Relaxed surfaces of Ba3Co8Rh2O17 (R-3m)

Miller indices refer to the conventional cell with roughly a = 5.8 Å, c = 35.6 Å. A slab's termination, or an adsorbate's site, needn't be the most stable one. Unless it was free, the lattice is the bulk crystal's, which may come from another functional.

A (01-18) slab (12 Ba, 32 Co, 68 O and 8 Rh atoms, net moment 23.6 μB), relaxed in r2SCAN with the first 46 atoms held:
120
Lattice="5.6978 0 0 0 17.88 0 0 0 29.151" pbc="T T F"
Co 0 11.691 12.204
Ba 2.849 9.538 12.294
O 0 9.762 12.311
O 1.292 2.009 12.5
O 4.406 2.009 12.5
Co 2.849 0.906 12.628
Rh 0 3.507 13.026
O 1.543 15.717 13.038
O 4.155 15.717 13.038
O 1.424 4.893 13.318
O 4.273 4.893 13.318
Co 1.424 13.833 13.318
Co 4.273 13.833 13.318
Rh 2.849 6.279 13.61
O 1.306 11.949 13.599
O 4.392 11.949 13.599
Co 0 8.88 14.008
O 1.557 7.777 14.137
O 4.141 7.777 14.137
O 2.849 0.024 14.326
Ba 0 0.248 14.343
Co 2.849 15.975 14.432
O 0 13.878 14.582
O 2.849 14.052 14.569
O 0 3.077 14.989
Ba 2.849 3.077 14.989
Co 0 12.017 14.989
Co 2.849 12.017 14.989
O 2.849 9.982 15.408
O 0 10.157 15.396
Co 2.849 8.059 15.545
Ba 0 5.906 15.635
O 2.849 6.131 15.652
O 1.557 16.257 15.84
O 4.141 16.257 15.84
Co 0 15.154 15.969
O 1.306 12.085 16.379
O 4.392 12.085 16.379
Rh 2.849 17.755 16.367
O 1.424 1.262 16.659
O 4.273 1.262 16.659
Co 1.424 10.202 16.659
Co 4.273 10.202 16.659
O 1.543 8.318 16.94
O 4.155 8.318 16.94
Rh 0 2.648 16.951
O 0 3.183 8.084
Co 0 1.439 8.272
Ba 2.849 10.276 8.372
O 0 10.67 8.374
Co 2.849 1.29 8.636
O 2.849 17.224 8.695
O 0 17.484 8.655
O 2.849 13.328 8.842
Co 2.849 15.189 8.936
Co 0 4.669 9.194
Ba 0 13.266 9.22
O 1.477 5.66 9.503
O 4.221 5.66 9.503
O 1.357 1.478 9.768
O 4.341 1.478 9.768
Rh 2.849 7.064 9.778
O 1.539 8.664 9.854
O 4.159 8.664 9.854
Co 1.407 17.451 9.965
Co 4.291 17.451 9.965
Rh 0 9.933 10.176
O 1.472 15.573 10.286
O 4.225 15.573 10.286
Co 2.849 12.555 10.613
O 1.292 11.44 10.792
O 4.406 11.44 10.792
O 0 3.64 10.981
Co 0 1.746 11.111
Ba 2.849 3.912 11.078
O 2.849 17.485 11.236
O 0 17.695 11.216
Ba 0 6.795 11.554
Co 2.849 15.639 11.645
Co 0 15.678 11.689
O 2.849 7.03 11.754
O 0 13.613 12.066
O 2.849 13.782 12.053
Co 2.849 5.216 17.315
O 1.302 4.132 17.445
O 4.395 4.132 17.445
O 0 14.267 17.607
Ba 2.849 14.285 17.629
Co 0 12.369 17.801
O 2.849 10.281 17.949
O 0 10.422 17.919
O 2.849 16.864 18.176
Ba 0 17.25 18.181
Co 0 8.301 18.261
Co 2.849 8.406 18.307
O 2.849 6.56 18.634
O 0 6.338 18.804
O 0 2.521 19.04
Co 0 4.438 18.963
Ba 2.849 2.575 19.23
O 1.265 12.621 19.22
O 4.433 12.621 19.22
Co 2.849 11.555 19.444
O 1.453 8.456 19.653
O 4.245 8.456 19.653
Rh 0 14.303 19.806
Co 1.481 6.487 19.978
Co 4.217 6.487 19.978
O 1.331 4.716 20.145
O 4.367 4.716 20.145
Rh 2.849 16.779 20.146
O 1.472 15.381 20.315
O 4.225 15.381 20.315
O 1.505 0.373 20.382
O 4.192 0.373 20.382
Co 0 1.248 20.422
Ba 0 10.689 20.637
Co 2.849 8.692 21.009
O 2.849 10.494 21.103
O 2.849 6.866 21.286

A (1 1 -2 12) slab (15 Ba, 40 Co, 85 O and 10 Rh atoms, net moment 20.8 μB), relaxed in r2SCAN with the first 56 atoms held:
150
Lattice="9.8689 0 0 3.2896 16.6255 0 0 0 26.9306" pbc="T T F"
O 7.478 9.025 11.674
Rh 8.224 10.931 11.694
O 3.153 2.68 11.752
O 8.224 2.759 11.826
O 2.544 8.843 11.867
Co 3.29 7.064 11.966
Ba 3.29 15.465 12.049
O 4.044 5.294 12.094
O 8.377 15.584 12.162
O 8.978 5.132 12.266
Co 6.579 7.483 12.361
Co 4.934 3.458 12.484
Co 9.869 3.458 12.484
O 6.579 11.771 12.484
Ba 11.514 11.771 12.484
Co 6.579 16.059 12.608
O 0.891 1.785 12.703
O 4.781 7.958 12.807
O 5.825 1.622 12.875
Ba 9.869 8.078 12.92
Co 9.869 16.478 13.003
O 1.645 4.158 13.143
O 10.615 14.699 13.102
O 6.716 4.237 13.217
Rh 4.934 12.611 13.275
O 5.68 14.517 13.295
Co 2.467 2.482 13.522
Co 7.402 2.482 13.522
O 4.112 10.795 13.522
O 9.046 10.795 13.522
O 2.544 7.073 13.748
O 8.087 0.727 13.826
Rh 3.29 8.979 13.768
O 3.29 0.807 13.901
O 7.478 6.891 13.941
Co 8.224 5.111 14.041
Ba 8.224 13.512 14.123
O 8.978 3.342 14.168
O 3.443 13.632 14.236
O 4.044 3.179 14.341
Co 1.645 5.53 14.435
Co 4.934 1.506 14.559
Co 9.869 1.506 14.559
Ba 6.579 9.818 14.559
O 11.514 9.818 14.559
Co 11.514 14.107 14.683
O 9.115 16.458 14.777
O 9.716 6.005 14.882
O 4.18 16.295 14.95
Ba 4.934 6.125 14.995
Co 4.934 14.525 15.077
O 6.579 2.205 15.217
O 5.68 12.746 15.176
O 1.782 2.284 15.292
Rh 9.869 10.658 15.35
O 10.615 12.564 15.37
O 5.128 2.851 8.027
O 5.943 15.518 8.13
Ba 9.929 3.169 8.328
O 9.184 9.052 8.322
Ba 11.166 15.822 8.371
Co 3.511 3.21 8.615
O 10.72 5.779 8.634
Co 10.059 7.546 8.636
O 5.824 5.42 8.731
Ba 9.71 11.681 8.8
O 7.491 1.977 8.858
Co 6.518 3.64 8.877
O 1.906 8.12 8.906
Rh 4.685 16.461 8.949
O 2.303 1.82 9.07
O 6.714 8.144 9.207
O 8.855 14.966 9.339
Co 2.48 6.439 9.412
Co 7.258 6.416 9.393
O 3.478 14.937 9.438
O 8.071 4.637 9.634
O 3.264 4.715 9.706
O 11.078 13.684 9.666
O 7.46 10.819 9.835
Co 8.152 9.001 9.855
Rh 3.033 13.053 9.918
O 8.853 7.216 10.014
O 2.407 11.164 9.972
Ba 4.861 0.869 10.076
O 9.991 0.982 10.066
O 4.03 7.07 10.238
Co 11.562 9.461 10.226
Ba 6.699 13.705 10.209
Co 4.916 5.416 10.384
Co 8.189 1.426 10.519
Co 9.842 5.498 10.468
O 5.812 3.715 10.669
Ba 4.999 9.89 10.705
O 0.882 3.591 10.792
O 9.732 9.887 10.774
Co 1.656 1.769 10.901
O 2.443 0.057 11.124
O 6.543 6.085 11.09
Rh 9.792 14.586 11.05
O 1.783 6.195 11.158
O 9.119 12.67 11.181
O 10.589 16.485 11.181
O 4.41 12.751 11.252
Co 2.466 4.435 11.446
Co 7.392 4.43 11.446
O 9.103 8.768 15.378
Co 2.493 0.519 15.583
Co 7.4 0.529 15.59
O 7.487 5.071 15.806
O 3.72 8.798 15.81
O 6.527 15.41 15.807
Rh 8.237 7.015 15.923
O 2.522 4.883 15.978
O 11.548 15.485 15.972
Co 3.299 3.153 16.134
Ba 3.289 11.487 16.074
O 4.051 1.348 16.226
O 8.361 11.781 16.243
O 6.489 7.76 16.277
O 9.008 1.192 16.363
Co 6.515 3.566 16.647
Co 8.266 16.101 16.61
Co 3.311 16.182 16.641
O 4.791 4.059 16.822
O 4.125 14.465 16.836
Ba 11.168 8.297 16.971
O 5.7 10.45 17.029
Co 6.564 12.009 17.011
Ba 9.77 4.223 17.08
Co 9.851 12.616 17.11
O 9.134 14.417 17.075
O 10.594 10.855 17.177
Rh 4.989 8.572 17.312
O 1.718 0.203 17.355
O 6.735 0.33 17.379
O 9.206 6.748 17.511
Co 5.905 14.985 17.623
Co 10.683 15.212 17.643
Rh 3.403 5.332 17.749
O 2.553 3.255 17.888
O 7.567 2.938 17.956
O 4.052 7.059 17.989
Co 8.324 1.315 18.101
O 6.408 13.351 18.121
O 11.162 13.462 18.174
Co 1.631 1.785 18.294
Co 2.974 14.165 18.287
O 12.272 16.05 18.347
O 9.855 2.047 18.828

A (1 1 -2 12) slab (15 Ba, 40 Co, 85 O and 10 Rh atoms, net moment 12 μB), relaxed in r2SCAN with the first 56 atoms held:
150
Lattice="9.8689 0 0 3.2896 16.6255 0 0 0 26.1315" pbc="T T F"
O 2.391 11.743 11.21
O 3.29 1.201 11.25
O 8.361 1.28 11.325
Rh 6.579 9.655 11.383
O 7.325 11.561 11.403
O 5.757 7.838 11.629
O 10.691 7.838 11.629
Co 7.402 16.151 11.629
Co 12.336 16.151 11.629
O 4.189 4.116 11.855
Rh 4.934 6.022 11.876
O 3.153 14.396 11.934
O 9.123 3.934 12.049
O 8.224 14.476 12.008
Co 9.869 2.155 12.148
Ba 9.869 10.556 12.231
O 0.754 0.385 12.276
O 5.088 10.675 12.343
O 5.688 0.223 12.448
Co 3.29 2.574 12.542
O 3.29 6.862 12.666
Ba 8.224 6.862 12.666
Co 4.934 15.175 12.666
Co 9.869 15.175 12.666
Co 3.29 11.15 12.79
O 10.76 13.501 12.885
O 1.492 3.049 12.989
Ba 6.579 3.168 13.102
O 5.825 13.339 13.057
Co 6.579 11.569 13.185
O 7.325 9.79 13.284
O 11.514 15.874 13.324
O 6.716 15.953 13.399
Rh 1.645 7.702 13.457
O 2.391 9.608 13.477
O 5.757 5.886 13.704
O 10.691 5.886 13.704
Co 7.402 14.198 13.704
Co 12.336 14.198 13.704
O 9.123 2.163 13.93
Rh 9.869 4.069 13.95
O 8.087 12.444 14.008
O 4.189 1.981 14.123
O 3.29 12.523 14.083
Co 4.934 0.202 14.222
Ba 4.934 8.603 14.305
O 10.022 8.723 14.418
O 8.978 15.058 14.35
O 4.044 14.896 14.523
Co 8.224 0.621 14.617
Ba 3.29 4.909 14.741
O 8.224 4.909 14.741
Co 4.934 13.222 14.741
Co 9.869 13.222 14.741
Co 8.224 9.197 14.865
O 5.825 11.548 14.959
O 9.147 7.744 7.938
O 1.302 4.561 8.073
O 5.133 14.628 8.113
Co 10.139 6.137 8.16
O 6.063 4.193 8.521
Ba 9.985 14.861 8.5
Co 2.901 5.403 8.606
Ba 8.246 10.337 8.558
O 3.145 10.728 8.56
O 7.415 0.814 8.787
Co 6.791 2.611 8.75
Co 1.689 2.816 8.757
O 2.402 0.933 8.859
O 1.811 7.051 8.897
Co 3.583 14.852 8.89
O 8.525 3.108 8.953
O 7.634 13.602 9.007
O 3.54 3.347 9.141
Ba 6.664 6.987 9.078
Co 6.556 15.079 9.068
Rh 11.519 11.532 9.25
O 12.217 13.551 9.273
Co 4.017 1.553 9.528
O 5.88 9.749 9.5
Co 9.025 1.468 9.553
O 10.452 9.875 9.67
O 9.2 5.922 9.776
Rh 9.954 7.932 9.764
O 8.022 16.382 9.768
O 4.26 5.898 9.865
O 3.28 16.411 9.895
Co 5.013 4.139 10.048
Ba 4.924 12.209 10.014
O 5.62 2.314 10.17
O 10.038 12.654 10.241
Ba 3.332 8.689 10.335
O 0.717 2.178 10.371
Co 8.266 4.394 10.37
O 8.173 8.594 10.53
Co 1.642 0.532 10.56
Co 6.538 0.573 10.644
Co 8.248 13.067 10.711
O 5.8 15.484 10.849
O 6.497 5 10.979
O 10.756 15.305 10.975
Co 11.525 13.503 11.099
Ba 1.602 5.217 11.288
O 6.427 1.036 14.989
Ba 1.643 1.052 14.972
O 10.823 11.383 15.102
Co 11.512 9.604 15.238
O 7.329 7.605 15.267
O 2.404 7.83 15.368
O 6.579 13.917 15.422
Rh 6.547 5.728 15.541
O 11.675 13.989 15.501
O 5.888 3.794 15.614
Co 2.502 12.232 15.811
Co 7.432 12.256 15.808
O 10.4 3.945 15.943
O 4.292 0.147 16.045
O 3.211 10.479 16.108
O 8.338 10.617 16.121
O 12.464 16.624 16.074
Rh 5.072 2.046 16.163
Co 3.339 14.884 16.345
Ba 9.804 6.788 16.449
O 4.073 13.072 16.423
O 5.039 6.805 16.457
O 9.065 12.967 16.514
Co 6.512 15.357 16.58
Co 4.939 11.179 16.849
Co 9.943 11.312 16.768
O 10.708 9.6 16.931
O 4.853 15.799 16.996
Ba 8.004 3.379 17.14
O 2.418 5.514 17.106
Co 3.226 7.111 17.112
O 3.684 2.873 17.228
Ba 10.038 15.609 17.158
Rh 1.952 3.52 17.255
O 7.284 5.939 17.344
Co 6.482 7.667 17.346
O 5.596 9.359 17.496
Co 7.252 10.103 17.542
O 6.616 11.808 17.466
O 11.567 11.873 17.517
O 6.231 1.626 17.613
Co 2.38 10.116 17.737
Rh 0.084 0.404 17.896
O 7.955 8.505 17.911
O 0.865 2.128 17.983
O 12.518 15.224 18.037
O 2.895 8.484 18.157

A (11-23) slab (12 Ba, 32 Co, 68 O and 8 Rh atoms, net moment 11.8 μB), relaxed in r2SCAN with the first 45 atoms held:
120
Lattice="9.8689 0 0 -1.6448 12.4364 0 0 0 26.7051" pbc="T T F"
Rh 1.645 12.254 11.298
O 0.754 5.926 11.394
Ba 6.579 1.022 11.581
O 1.798 1.182 11.619
O 4.189 8.348 11.705
Co 0 1.817 11.768
Co 3.29 2.377 11.9
O -0.746 8.287 11.964
O 4.798 3.546 12.175
O 0 3.652 12.2
Co 1.645 4.587 12.42
Co 6.579 4.587 12.42
O 0.822 10.805 12.42
O 5.757 10.805 12.42
O 3.29 5.521 12.64
O 8.361 5.627 12.665
O 4.035 0.886 12.876
Co 0 6.797 12.94
O 8.97 0.825 13.134
Co 3.29 7.357 13.072
O 1.492 7.991 13.221
Ba 6.579 8.151 13.259
O 2.536 3.247 13.446
Rh 0 9.356 13.542
O 7.47 3.193 13.677
Co 4.112 4.26 13.806
Co 9.046 4.26 13.806
Ba 3.29 10.479 13.806
O 8.224 10.479 13.806
O 0.754 5.328 13.936
Rh 6.579 11.601 14.071
O 5.688 5.274 14.167
Ba 1.645 0.369 14.354
O 6.733 0.529 14.392
Co 4.934 1.164 14.541
O -0.746 7.695 14.478
Co 8.224 1.724 14.673
O 4.189 7.635 14.737
O -0.137 2.893 14.948
O 4.934 2.999 14.973
Co 1.645 3.934 15.193
Co 6.579 3.934 15.193
O 0.822 10.152 15.193
O 5.757 10.152 15.193
O 8.224 4.869 15.413
O 2.619 4.511 8.029
O -1.464 12.189 7.983
O 7.583 4.515 8.067
Co 9.119 5.631 8.345
Ba 3.618 11.292 8.304
Co 4.08 5.466 8.351
O 0.681 6.776 8.371
O 5.551 6.516 8.642
Rh -0.342 10.908 8.639
Rh 8.386 0.354 8.715
O 6.552 1.288 8.778
Ba 1.71 2.206 8.931
Co 8.058 3.045 9.082
O -0.741 9.149 9.064
Co 5.231 2.374 9.233
Co 1.516 5.458 9.328
O 4.117 8.951 9.26
O 5.988 11.073 9.339
O 4.977 4.184 9.428
O -0.004 4.179 9.474
O 1.214 11.474 9.486
Co 6.576 5.243 9.602
O 8.174 6.234 9.948
O 3.34 6.287 9.945
O 9.005 1.691 10.024
Co 4.886 7.446 10.144
Co 8.154 8.093 10.228
O 3.958 1.531 10.317
Ba 1.656 8.564 10.42
O 6.399 8.555 10.531
O 7.449 3.94 10.737
Rh 4.976 9.983 10.726
O 2.531 3.827 10.929
O 3.478 11.382 10.873
Co 4.085 4.892 11.03
Co 9.053 4.922 11.048
O 5.659 5.943 11.119
Ba 8.138 11.068 11.301
O 3.416 4.941 15.449
O 9.004 0.268 15.638
Co 4.896 6.143 15.697
O 2.495 12.415 15.695
Co 8.183 6.716 15.805
O 6.369 7.297 15.991
Ba 1.584 7.635 16.068
O 7.49 2.595 16.204
O 3.257 9.797 16.349
O 2.693 2.456 16.422
Rh 4.932 8.701 16.369
Co 4.17 3.606 16.627
Co 9.035 3.623 16.604
O 5.695 4.709 16.718
Ba 8.247 9.891 16.749
O 0.704 4.68 16.83
Rh 1.691 10.925 16.888
O 0.26 12.398 17.086
O 4.143 7.001 17.278
Ba 5.001 11.926 17.257
Co 3.531 1.063 17.361
Co 0.112 0.56 17.452
O 8.784 7.189 17.514
O 5.036 2.244 17.649
O 0.058 2.381 17.714
Co 6.656 3.224 17.862
Co 1.712 3.298 17.877
O 5.853 9.292 17.918
O 0.874 9.676 17.887
O 8.184 4.433 18.199
Co -0.205 5.694 18.23
O 2.515 12.082 18.24
O 3.361 4.223 18.251
Co 2.915 5.983 18.342
O 7.388 11.873 18.315
Ba 6.402 6.755 18.598
O 1.295 6.28 18.972

A (0 1 -1 11) slab (12 Ba, 32 Co, 68 O and 8 Rh atoms, net moment 25.9 μB), relaxed in r2SCAN with the first 44 atoms held:
120
Lattice="5.6978 0 0 2.8489 21.7693 0 0 0 27.3752" pbc="T T F"
O 1.557 11.403 12.195
O 4.141 11.403 12.195
Co 5.698 12.513 12.237
Ba 2.849 6.629 12.316
O 5.698 6.629 12.316
O 4.392 15.609 12.304
O 7.004 15.609 12.304
Co 4.273 17.513 12.316
Co 7.122 17.513 12.316
O 4.155 19.418 12.327
O 7.241 19.418 12.327
Co 5.698 0.744 12.394
O 1.557 1.854 12.436
O 4.141 1.854 12.436
Rh 2.849 3.253 13.186
Ba 5.698 9.325 13.388
O 2.849 9.544 13.439
Co 2.849 11.466 13.63
O 5.698 17.364 13.571
O 2.849 17.538 13.585
O 1.424 4.578 13.688
O 4.273 4.578 13.688
Co 2.849 15.463 13.688
Co 5.698 15.463 13.688
Co 2.849 19.459 13.745
O 2.849 13.387 13.79
O 5.698 13.562 13.804
O 2.849 21.381 13.936
Ba 5.698 21.6 13.987
Rh 5.698 5.903 14.189
O 1.292 7.302 14.939
O 4.406 7.302 14.939
Co 2.849 8.412 14.981
O 1.543 11.507 15.048
O 4.155 11.507 15.048
O 2.849 2.527 15.06
Ba 5.698 2.527 15.06
Co 4.273 13.412 15.06
Co 7.122 13.412 15.06
O 4.392 15.317 15.071
O 7.004 15.317 15.071
Co 5.698 18.412 15.138
O 4.141 19.522 15.18
O 7.255 19.522 15.18
O 5.702 12.543 7.8
O 2.849 17.925 7.862
Co 2.849 19.7 8.248
O 2.849 21.54 8.218
Ba 5.698 17.722 8.317
Rh 5.698 14.093 8.626
O 4.447 15.592 9.448
O 6.949 15.592 9.449
Co 2.849 16.649 9.351
Ba 5.698 10.508 9.483
O 4.246 19.7 9.62
O 7.15 19.7 9.62
Co 4.218 21.71 9.575
Co 7.177 21.71 9.575
O 1.516 1.714 9.69
O 4.181 1.714 9.69
O 2.849 10.941 9.717
Co 2.849 5.094 9.767
O 1.348 5.977 9.79
O 4.351 5.977 9.79
Rh 5.698 7.293 10.368
O 5.698 13.693 10.709
Ba 2.849 13.528 10.758
O 5.698 21.679 10.754
Co 2.849 1.813 10.893
Co 5.698 15.584 10.883
O 2.849 21.414 10.885
Ba 5.698 3.775 11.029
O 1.339 8.766 11.018
O 4.357 8.765 11.018
O 2.849 17.638 11.034
Co 2.849 19.544 10.957
Co 5.698 19.667 11.03
O 2.849 3.739 11.074
O 5.698 17.508 11.052
Rh 2.849 10.008 11.353
Rh 2.849 20.925 16.024
Ba 2.849 5.124 16.063
O 5.696 5.409 16.239
Co 5.698 11.297 16.343
O 2.849 13.286 16.345
O 5.698 13.426 16.325
O 1.512 0.394 16.366
O 4.19 0.396 16.368
Co 5.694 7.315 16.356
Co 2.85 11.37 16.439
O 5.697 9.246 16.54
Co 5.698 15.35 16.491
O 2.851 9.472 16.556
Ba 2.849 17.412 16.613
O 5.698 17.24 16.661
Rh 2.85 1.874 17.021
O 1.482 3.205 17.521
O 4.219 3.209 17.518
O 1.351 7.391 17.722
O 4.349 7.388 17.733
O 2.85 19.987 17.661
Co 1.407 9.295 17.81
Co 4.293 9.294 17.814
O 1.47 11.2 17.781
O 4.229 11.2 17.781
Co 5.701 4.136 17.876
O 4.453 15.355 17.916
O 6.943 15.355 17.916
Ba 5.699 20.419 17.894
Co 2.849 14.334 18.019
Rh 5.698 16.864 18.729
Co 2.843 7.348 18.852
O 5.702 9.085 19.104
O 2.85 9.299 19.101
Ba 5.697 13.188 19.051
O 5.716 5.475 19.171
Co 5.699 7.218 19.226
Co 2.847 11.294 19.181
O 2.849 13.086 19.451
O 5.698 18.399 19.586

A (0 1 -1 14) slab (15 Ba, 40 Co, 85 O and 10 Rh atoms, net moment 29.8 μB), relaxed in r2SCAN with the first 68 atoms held:
150
Lattice="5.6978 0 0 0 26.0155 0 0 0 29.374" pbc="T T F"
O 0 14.5 12.215
O 1.306 4.563 12.28
O 4.392 4.563 12.28
Ba 2.849 14.712 12.289
Co 1.424 6.456 12.492
Co 4.273 6.456 12.492
O 1.424 19.464 12.492
O 4.273 19.464 12.492
O 1.543 8.349 12.705
O 4.155 8.349 12.705
Ba 0 24.216 12.695
O 2.849 24.428 12.769
Co 2.849 11.42 13.098
Rh 0 20.729 13.131
Co 2.849 0.304 13.162
O 1.292 12.519 13.256
O 4.406 12.519 13.256
O 2.849 2.198 13.523
O 0 2.37 13.556
Co 0 4.272 13.64
Co 2.849 4.272 13.64
Ba 0 17.28 13.64
O 2.849 17.28 13.64
O 0 6.175 13.725
O 2.849 6.347 13.757
O 1.292 22.041 14.024
O 4.406 22.041 14.024
Co 2.849 8.241 14.119
Rh 0 13.832 14.15
Co 2.849 23.14 14.183
O 2.849 10.132 14.511
O 1.543 0.196 14.576
O 4.155 0.196 14.576
Ba 0 10.344 14.586
Co 1.424 2.089 14.788
Co 4.273 2.089 14.788
O 1.424 15.096 14.788
O 4.273 15.096 14.788
O 1.306 3.981 15.001
O 4.392 3.981 15.001
Ba 2.849 19.849 14.991
O 0 20.061 15.065
Co 0 7.052 15.394
Rh 2.849 16.361 15.427
Co 0 21.952 15.458
O 1.557 8.152 15.552
O 4.141 8.152 15.552
O 0 23.846 15.819
O 0 12.913 15.936
Ba 2.849 12.913 15.936
O 2.849 24.018 15.852
Co 0 25.92 15.936
Co 2.849 25.92 15.936
O 2.849 1.807 16.021
O 0 1.979 16.054
O 1.557 17.673 16.32
O 4.141 17.673 16.32
Co 0 3.873 16.415
Rh 2.849 9.464 16.446
Co 0 18.773 16.479
O 0 5.764 16.807
Ba 2.849 5.976 16.882
O 1.306 21.844 16.872
O 4.392 21.844 16.872
O 1.424 10.729 17.084
O 4.273 10.729 17.084
Co 1.424 23.736 17.084
Co 4.273 23.736 17.084
O 5.681 2.272 7.221
O 2.848 7.26 8.142
Rh 5.694 3.626 8.343
Ba 0.001 7.124 8.524
Co 2.853 9.006 8.611
Ba 5.652 0.201 8.757
O 2.847 10.967 8.904
O 5.684 11.167 8.925
Co 0.01 13.047 9.005
O 2.876 0.411 9.166
O 5.635 14.791 9.243
Co 2.875 12.874 9.335
O 1.247 4.852 9.435
O 4.45 4.853 9.435
Co 2.848 5.884 9.447
O 4.13 23.937 9.724
O 1.564 23.955 9.715
O 1.471 8.942 10.018
O 4.224 8.937 10.02
Rh 0.005 23.061 10.129
Co 1.405 10.84 10.184
Co 4.292 10.834 10.191
Ba 2.846 2.658 10.53
O 5.695 2.785 10.498
O 1.36 12.733 10.461
O 4.343 12.715 10.49
Co 5.684 15.945 10.668
Rh 2.851 25.167 10.688
Co 0 4.662 10.856
O 1.484 16.812 11.137
O 4.199 16.827 11.127
O 0 6.572 11.23
O 2.848 6.721 11.229
O 0.006 21.478 11.17
Co 2.847 8.632 11.337
Ba 2.854 21.279 11.322
Co 0.001 8.685 11.433
O 2.843 10.531 11.421
O 0.003 10.745 11.458
O 1.557 0.395 11.737
O 4.149 0.387 11.741
Co 0.005 12.638 11.847
Rh 2.843 18.077 11.786
Co 0.001 1.475 11.863
O 1.538 25.629 17.304
O 4.159 25.625 17.306
Ba 0 15.638 17.532
O 2.849 15.664 17.47
Co 2.815 2.69 17.771
O 1.276 3.706 17.824
O 4.42 3.732 17.797
Rh 0.001 12.085 17.779
Co 2.849 17.555 17.858
O 2.849 8.377 18.019
O 0 19.7 18.093
Co 2.85 21.468 18.14
O 2.849 19.432 18.194
Co 0.001 21.564 18.214
Ba 5.694 8.838 18.345
O 5.697 23.441 18.334
O 2.847 23.603 18.344
O 1.337 13.324 18.515
O 4.362 13.324 18.514
Co 2.849 14.181 18.628
Rh 5.614 5.175 18.763
Co 2.864 25.513 18.777
O 2.846 1.372 18.977
Ba 5.69 1.359 18.968
O 1.518 17.523 19.065
O 4.18 17.523 19.065
Co 1.37 19.275 19.367
Co 4.328 19.275 19.367
O 1.397 21.272 19.529
O 4.301 21.272 19.528
O 5.683 6.595 19.797
Co 0.01 24.274 20.077
O 1.51 25.248 20.074
O 4.202 25.259 20.079
O 0 19.292 20.73
Co 0 21.13 20.883
Ba 2.854 23.15 21.035
O 5.691 22.855 21.461
